Relaxed surfaces of OsZnNi6Pt8 (I4/mmm)

Miller indices refer to the conventional cell with roughly a = 7.7 Å, c = 7.2 Å. A slab's termination, or an adsorbate's site, needn't be the most stable one. Unless it was free, the lattice is the bulk crystal's, which may come from another functional.

A (111) slab (24 Ni, 4 Os, 32 Pt and 4 Zn atoms, net moment 24.9 μB), relaxed in RPBE:
64
Lattice="10.7709 0 0 5.1843 9.4412 0 0 0 21.1052" pbc="T T F"
Zn 13.378 7.916 7.112
Pt 4.103 0.835 7.222
Pt 2.707 3.195 7.222
Pt 12.053 5.51 7.23
Pt 10.631 7.913 7.23
Ni 1.412 0.835 7.278
Pt 9.466 0.839 7.263
Ni 6.772 0.913 7.302
Ni 10.824 3.147 7.276
Pt 8.06 3.173 7.256
Ni 4.059 5.497 7.302
Pt 6.661 5.537 7.256
Ni 9.406 5.566 7.319
Pt 5.292 7.894 7.263
Ni 7.969 7.973 7.276
Os 5.41 3.202 7.367
Zn 2.799 1.656 9.424
Ni 8.195 1.651 9.435
Ni 6.776 4.01 9.422
Pt 9.481 4.002 9.449
Ni 12.14 4.066 9.45
Ni 5.391 6.389 9.435
Pt 8.072 6.385 9.449
Os 10.767 6.371 9.404
Ni 9.408 8.684 9.45
Pt 5.497 1.625 9.492
Pt 10.873 1.659 9.465
Pt 4.07 4.037 9.492
Pt 13.468 6.384 9.468
Pt 6.687 8.733 9.465
Pt 12.078 8.732 9.468
Ni 14.788 8.751 9.471
Pt 8.275 0.108 11.637
Pt 6.902 2.456 11.614
Pt 10.87 4.834 11.64
Pt 5.475 4.868 11.614
Pt 4.078 7.202 11.637
Pt 9.469 7.201 11.64
Ni 12.139 7.183 11.634
Os 0.205 0.121 11.701
Pt 2.901 0.108 11.656
Ni 5.581 0.104 11.67
Ni 9.603 2.426 11.655
Pt 1.491 2.491 11.656
Ni 4.196 2.483 11.683
Ni 2.777 4.842 11.67
Zn 8.173 4.836 11.681
Ni 6.749 7.249 11.655
Os 5.562 3.291 13.738
Ni 1.567 0.927 13.786
Pt 4.311 0.955 13.849
Ni 6.913 0.996 13.803
Pt 2.912 3.319 13.849
Ni 10.919 3.345 13.829
Ni 4.2 5.58 13.803
Ni 9.56 5.657 13.827
Pt 12.277 5.654 13.843
Ni 8.188 7.961 13.829
Pt 10.865 8.04 13.843
Pt 9.69 0.983 13.875
Pt 8.265 3.298 13.883
Pt 6.869 5.658 13.883
Pt 5.525 8.02 13.875
Zn 13.549 8.017 13.993

A (111) slab with H added as an adsorbate (1 H, 24 Ni, 4 Os, 32 Pt and 4 Zn atoms, net moment 24 μB), relaxed in RPBE with the first 32 atoms held:
65
Lattice="10.7709 0 0 5.1843 9.4412 0 0 0 21.1052" pbc="T T F"
Zn 13.378 7.916 5.862
Ni 1.412 0.835 6.028
Pt 4.103 0.835 5.972
Pt 9.466 0.839 6.013
Ni 10.824 3.147 6.026
Pt 2.707 3.195 5.972
Pt 8.06 3.173 6.006
Pt 6.661 5.537 6.006
Pt 12.053 5.51 5.98
Pt 5.292 7.894 6.013
Pt 10.631 7.913 5.98
Ni 7.969 7.973 6.026
Ni 6.772 0.913 6.052
Os 5.41 3.202 6.117
Ni 4.059 5.497 6.052
Ni 9.406 5.566 6.069
Pt 5.497 1.625 8.242
Zn 2.799 1.656 8.174
Ni 8.195 1.651 8.185
Pt 10.873 1.659 8.215
Pt 4.07 4.037 8.242
Ni 6.776 4.01 8.172
Pt 9.481 4.002 8.199
Ni 12.14 4.066 8.2
Ni 5.391 6.389 8.185
Pt 8.072 6.385 8.199
Os 10.767 6.371 8.154
Pt 13.468 6.384 8.218
Pt 6.687 8.733 8.215
Ni 9.408 8.684 8.2
Pt 12.078 8.732 8.218
Ni 14.788 8.751 8.221
Os 0.206 0.123 10.448
Pt 2.901 0.112 10.406
Ni 5.581 0.108 10.417
Pt 8.276 0.113 10.385
Ni 9.601 2.426 10.402
Pt 1.48 2.497 10.411
Ni 4.198 2.485 10.433
Pt 6.911 2.464 10.369
Ni 2.781 4.841 10.414
Zn 8.182 4.834 10.449
Pt 10.874 4.84 10.389
Pt 5.48 4.869 10.36
Pt 4.081 7.204 10.385
Pt 9.469 7.196 10.394
Ni 12.141 7.189 10.38
Ni 6.751 7.252 10.402
Ni 1.568 0.929 12.537
Ni 6.913 0.999 12.548
Os 5.563 3.295 12.488
Pt 4.31 0.959 12.596
Pt 9.695 0.966 12.624
Pt 2.909 3.323 12.595
Ni 10.943 3.356 12.598
Ni 4.205 5.58 12.552
Pt 6.855 5.671 12.63
Ni 9.579 5.677 12.606
Pt 12.31 5.682 12.581
Pt 5.53 8.025 12.623
Ni 8.192 7.962 12.579
Pt 10.868 8.047 12.59
Pt 8.249 3.289 12.678
Zn 13.552 8.034 12.749
H 9.602 4.107 13.49

A (111) slab with H added as an adsorbate (1 H, 24 Ni, 4 Os, 32 Pt and 4 Zn atoms, net moment 24.1 μB), relaxed in RPBE with the first 32 atoms held:
65
Lattice="10.7709 0 0 5.1843 9.4412 0 0 0 21.1052" pbc="T T F"
Zn 13.378 7.916 5.862
Ni 1.412 0.835 6.028
Pt 4.103 0.835 5.972
Pt 9.466 0.839 6.013
Ni 10.824 3.147 6.026
Pt 2.707 3.195 5.972
Pt 8.06 3.173 6.006
Pt 6.661 5.537 6.006
Pt 12.053 5.51 5.98
Pt 5.292 7.894 6.013
Pt 10.631 7.913 5.98
Ni 7.969 7.973 6.026
Ni 6.772 0.913 6.052
Os 5.41 3.202 6.117
Ni 4.059 5.497 6.052
Ni 9.406 5.566 6.069
Pt 5.497 1.625 8.242
Zn 2.799 1.656 8.174
Ni 8.195 1.651 8.185
Pt 10.873 1.659 8.215
Pt 4.07 4.037 8.242
Ni 6.776 4.01 8.172
Pt 9.481 4.002 8.199
Ni 12.14 4.066 8.2
Ni 5.391 6.389 8.185
Pt 8.072 6.385 8.199
Os 10.767 6.371 8.154
Pt 13.468 6.384 8.218
Pt 6.687 8.733 8.215
Ni 9.408 8.684 8.2
Pt 12.078 8.732 8.218
Ni 14.788 8.751 8.221
Os 0.202 0.12 10.447
Pt 2.901 0.114 10.402
Ni 5.581 0.109 10.416
Pt 8.274 0.11 10.387
Ni 9.599 2.428 10.403
Pt 1.488 2.494 10.409
Ni 4.202 2.493 10.444
Pt 6.899 2.462 10.356
Ni 2.772 4.843 10.415
Zn 8.173 4.839 10.426
Pt 10.867 4.837 10.386
Pt 5.471 4.862 10.373
Pt 4.077 7.198 10.396
Pt 9.469 7.206 10.388
Ni 12.139 7.187 10.379
Ni 6.748 7.252 10.403
Ni 1.562 0.924 12.535
Os 5.585 3.295 12.527
Pt 4.312 0.953 12.593
Ni 6.912 1.004 12.552
Pt 9.688 0.987 12.623
Pt 2.86 3.299 12.607
Pt 8.265 3.302 12.625
Ni 10.912 3.353 12.574
Ni 4.199 5.608 12.56
Pt 6.895 5.679 12.619
Ni 9.563 5.664 12.576
Pt 12.255 5.674 12.582
Pt 5.531 8.029 12.624
Ni 8.192 7.977 12.579
Pt 10.866 8.051 12.59
Zn 13.551 8.023 12.743
H 4.318 4.074 13.587

A (111) slab with OH added as an adsorbate (1 H, 24 Ni, 1 O, 4 Os, 32 Pt and 4 Zn atoms, net moment 23.8 μB), relaxed in RPBE with the first 32 atoms held:
66
Lattice="10.7709 0 0 5.1843 9.4412 0 0 0 21.1052" pbc="T T F"
Zn 13.378 7.916 5.862
Ni 1.412 0.835 6.028
Pt 4.103 0.835 5.972
Pt 9.466 0.839 6.013
Ni 10.824 3.147 6.026
Pt 2.707 3.195 5.972
Pt 8.06 3.173 6.006
Pt 6.661 5.537 6.006
Pt 12.053 5.51 5.98
Pt 5.292 7.894 6.013
Pt 10.631 7.913 5.98
Ni 7.969 7.973 6.026
Ni 6.772 0.913 6.052
Os 5.41 3.202 6.117
Ni 4.059 5.497 6.052
Ni 9.406 5.566 6.069
Pt 5.497 1.625 8.242
Zn 2.799 1.656 8.174
Ni 8.195 1.651 8.185
Pt 10.873 1.659 8.215
Pt 4.07 4.037 8.242
Ni 6.776 4.01 8.172
Pt 9.481 4.002 8.199
Ni 12.14 4.066 8.2
Ni 5.391 6.389 8.185
Pt 8.072 6.385 8.199
Os 10.767 6.371 8.154
Pt 13.468 6.384 8.218
Pt 6.687 8.733 8.215
Ni 9.408 8.684 8.2
Pt 12.078 8.732 8.218
Ni 14.788 8.751 8.221
Os 0.201 0.118 10.439
Pt 2.9 0.108 10.388
Ni 5.586 0.1 10.409
Pt 8.277 0.122 10.381
Ni 9.599 2.423 10.394
Pt 1.492 2.49 10.388
Ni 4.204 2.488 10.438
Pt 6.853 2.465 10.414
Ni 2.777 4.847 10.409
Pt 5.461 4.822 10.411
Zn 8.171 4.834 10.399
Pt 10.873 4.834 10.387
Pt 4.09 7.196 10.381
Ni 6.745 7.247 10.394
Pt 9.471 7.202 10.387
Ni 12.146 7.187 10.379
Ni 1.574 0.931 12.527
Ni 6.941 0.969 12.544
Ni 4.193 5.615 12.544
Pt 4.306 0.938 12.562
Pt 9.709 0.987 12.62
Pt 2.896 3.323 12.563
Pt 8.331 3.328 12.587
Ni 10.952 3.347 12.58
Pt 6.927 5.699 12.589
Ni 9.591 5.675 12.575
Pt 12.286 5.669 12.589
Pt 5.538 8.034 12.62
Ni 8.206 7.987 12.58
Pt 10.883 8.039 12.588
Os 5.584 3.305 12.65
Zn 13.564 8.026 12.741
O 5.572 3.284 14.594
H 6.354 3.758 14.935

A (111) slab with OH added as an adsorbate (1 H, 24 Ni, 1 O, 4 Os, 32 Pt and 4 Zn atoms, net moment 23.6 μB), relaxed in RPBE with the first 32 atoms held:
66
Lattice="10.7709 0 0 5.1843 9.4412 0 0 0 21.1052" pbc="T T F"
Zn 13.378 7.916 5.862
Ni 1.412 0.835 6.028
Pt 4.103 0.835 5.972
Pt 9.466 0.839 6.013
Ni 10.824 3.147 6.026
Pt 2.707 3.195 5.972
Pt 8.06 3.173 6.006
Pt 6.661 5.537 6.006
Pt 12.053 5.51 5.98
Pt 5.292 7.894 6.013
Pt 10.631 7.913 5.98
Ni 7.969 7.973 6.026
Ni 6.772 0.913 6.052
Os 5.41 3.202 6.117
Ni 4.059 5.497 6.052
Ni 9.406 5.566 6.069
Pt 5.497 1.625 8.242
Zn 2.799 1.656 8.174
Ni 8.195 1.651 8.185
Pt 10.873 1.659 8.215
Pt 4.07 4.037 8.242
Ni 6.776 4.01 8.172
Pt 9.481 4.002 8.199
Ni 12.14 4.066 8.2
Ni 5.391 6.389 8.185
Pt 8.072 6.385 8.199
Os 10.767 6.371 8.154
Pt 13.468 6.384 8.218
Pt 6.687 8.733 8.215
Ni 9.408 8.684 8.2
Pt 12.078 8.732 8.218
Ni 14.788 8.751 8.221
Os 0.189 0.115 10.438
Pt 2.898 0.117 10.395
Ni 5.578 0.112 10.412
Pt 8.265 0.122 10.391
Ni 9.59 2.429 10.4
Pt 1.477 2.488 10.374
Ni 4.202 2.492 10.437
Pt 6.873 2.47 10.389
Ni 2.782 4.849 10.418
Pt 5.462 4.844 10.394
Zn 8.185 4.819 10.388
Pt 10.875 4.842 10.384
Pt 4.068 7.186 10.429
Pt 9.47 7.21 10.391
Ni 12.138 7.194 10.379
Ni 6.736 7.262 10.381
Ni 1.56 0.932 12.531
Pt 2.82 3.288 12.536
Pt 7.004 5.744 12.532
Pt 4.316 0.974 12.582
Ni 6.91 1.04 12.568
Pt 9.688 0.994 12.622
Os 5.566 3.322 12.59
Pt 8.282 3.321 12.618
Ni 10.91 3.36 12.573
Ni 9.61 5.675 12.577
Pt 12.282 5.682 12.581
Pt 5.548 8.048 12.623
Ni 8.217 8.035 12.586
Pt 10.89 8.07 12.589
Ni 4.264 5.58 12.671
Zn 13.565 8.031 12.752
O 4.906 4.328 14.253
H 5.671 4.771 14.675

A (111) slab with OH added as an adsorbate (1 H, 24 Ni, 1 O, 4 Os, 32 Pt and 4 Zn atoms, net moment 24.3 μB), relaxed in RPBE with the first 32 atoms held:
66
Lattice="10.7709 0 0 5.1843 9.4412 0 0 0 21.1052" pbc="T T F"
Zn 13.378 7.916 5.862
Ni 1.412 0.835 6.028
Pt 4.103 0.835 5.972
Pt 9.466 0.839 6.013
Ni 10.824 3.147 6.026
Pt 2.707 3.195 5.972
Pt 8.06 3.173 6.006
Pt 6.661 5.537 6.006
Pt 12.053 5.51 5.98
Pt 5.292 7.894 6.013
Pt 10.631 7.913 5.98
Ni 7.969 7.973 6.026
Ni 6.772 0.913 6.052
Os 5.41 3.202 6.117
Ni 4.059 5.497 6.052
Ni 9.406 5.566 6.069
Pt 5.497 1.625 8.242
Zn 2.799 1.656 8.174
Ni 8.195 1.651 8.185
Pt 10.873 1.659 8.215
Pt 4.07 4.037 8.242
Ni 6.776 4.01 8.172
Pt 9.481 4.002 8.199
Ni 12.14 4.066 8.2
Ni 5.391 6.389 8.185
Pt 8.072 6.385 8.199
Os 10.767 6.371 8.154
Pt 13.468 6.384 8.218
Pt 6.687 8.733 8.215
Ni 9.408 8.684 8.2
Pt 12.078 8.732 8.218
Ni 14.788 8.751 8.221
Os 0.203 0.122 10.445
Pt 2.9 0.11 10.394
Ni 5.572 0.108 10.406
Pt 8.272 0.11 10.381
Ni 9.601 2.425 10.404
Pt 1.466 2.497 10.43
Ni 4.193 2.478 10.42
Pt 6.923 2.474 10.381
Ni 2.782 4.836 10.403
Pt 10.873 4.836 10.405
Pt 5.482 4.873 10.351
Pt 4.079 7.205 10.384
Pt 9.461 7.181 10.411
Ni 12.135 7.191 10.373
Ni 6.748 7.255 10.399
Zn 8.194 4.831 10.459
Ni 1.572 0.914 12.536
Ni 6.885 0.962 12.535
Os 5.527 3.297 12.473
Pt 9.678 0.948 12.617
Pt 4.291 0.959 12.592
Pt 2.916 3.329 12.591
Ni 11.026 3.291 12.643
Ni 4.213 5.58 12.552
Pt 6.843 5.679 12.614
Pt 12.356 5.72 12.555
Ni 9.558 5.777 12.645
Pt 5.523 8.025 12.625
Ni 8.18 7.993 12.581
Pt 10.875 8.069 12.586
Pt 8.159 3.234 12.677
Zn 13.556 8.048 12.766
O 9.768 4.206 13.889
H 9.73 4.15 14.859
